Relaxed structures: P6/mmm LaGa2(10-11) on Fddd TiSi2(010)

4 cells of LaGa2(10-11) on 5 of TiSi2(010), with [1-210] along [001]; the film is strained by +3.0% and −0.7% in the plane and −0.6% along its normal. The learned potential PET-MAD placed the film on the substrate, for up to three pairs of terminations. DFT then relaxed up to 6 Å on each side of the interface, with the rest of the substrate held and the rest of the film rigid, and the same atoms of each slab alone.

The strained slab of P6/mmm LaGa2(10-11) alone (40 Ga and 20 La atoms), relaxed in r2SCAN+rVV10:
60
Lattice="0 8.5082 0 -11.9431 4.2541 0 0 0 25.6" pbc="T T F"
Ga -2.952 1.224 6.825
Ga -8.924 3.351 6.824
Ga -2.952 5.478 6.825
Ga -8.924 7.605 6.825
La -0.646 3.349 7.098
La -6.618 5.476 7.097
La -0.646 7.603 7.098
La -6.617 9.729 7.097
Ga -4.022 3.351 7.571
Ga -9.994 5.478 7.571
Ga -4.023 7.605 7.57
Ga -9.994 9.732 7.571
Ga -5.759 3.349 9.426
Ga -11.729 5.476 9.428
Ga -5.756 7.603 9.429
Ga -11.729 9.73 9.428
La -3.183 1.219 9.983
La -9.155 3.346 9.984
La -3.183 5.474 9.983
La -9.155 7.601 9.984
Ga -0.55 3.348 10.436
Ga -6.521 5.475 10.436
Ga -0.55 7.602 10.436
Ga -6.521 9.729 10.436
Ga -2.169 3.351 12.322
Ga -8.141 5.478 12.322
Ga -2.169 7.605 12.322
Ga -8.141 9.732 12.322
La -5.567 3.349 12.796
La -11.539 5.476 12.796
La -5.567 7.604 12.796
La -11.539 9.731 12.796
Ga -2.994 1.224 13.273
Ga -8.965 3.351 13.273
Ga -2.994 5.478 13.273
Ga -8.965 7.605 13.273
Ga -4.593 5.473 15.183
Ga -10.564 7.6 15.183
Ga -4.593 9.727 15.183
Ga -10.564 11.854 15.183
La -2.031 3.346 15.518
La -8.003 5.473 15.518
La -2.031 7.6 15.518
La -8.003 9.727 15.518
Ga -5.456 3.346 16.141
Ga -11.428 5.473 16.141
Ga -5.456 7.6 16.141
Ga -11.428 9.727 16.141
Ga -1.24 1.211 18.016
Ga -7.212 3.338 18.016
Ga -1.24 5.465 18.016
Ga -7.212 7.592 18.016
La -4.63 5.469 18.387
La -10.602 7.596 18.387
La -4.63 9.723 18.387
La -10.602 11.85 18.387
Ga -2.364 3.34 18.655
Ga -8.336 5.467 18.655
Ga -2.364 7.594 18.655
Ga -8.336 9.721 18.655
